Relaxed crystal structures

BeAl2Te4 (I-4), relaxed in r2SCAN:
{"group": "I-4", "cell": {"a": 5.884, "c": 11.805}, "sites": [["Be", "2a", 0, 0, 0], ["Al", "2b", 0, 0, 0.5], ["Al", "2c", 0, 0.5, 0.25], ["Te", "8g", 0.2252, 0.2512, 0.8735]]}

BeGaAlTe4 (I-4), relaxed in r2SCAN:
{"group": "I-4", "cell": {"a": 5.873, "c": 11.798}, "sites": [["Be", "2a", 0, 0, 0], ["Ga", "2c", 0, 0.5, 0.25], ["Al", "2b", 0, 0, 0.5], ["Te", "8g", 0.2237, 0.2522, 0.8735]]}
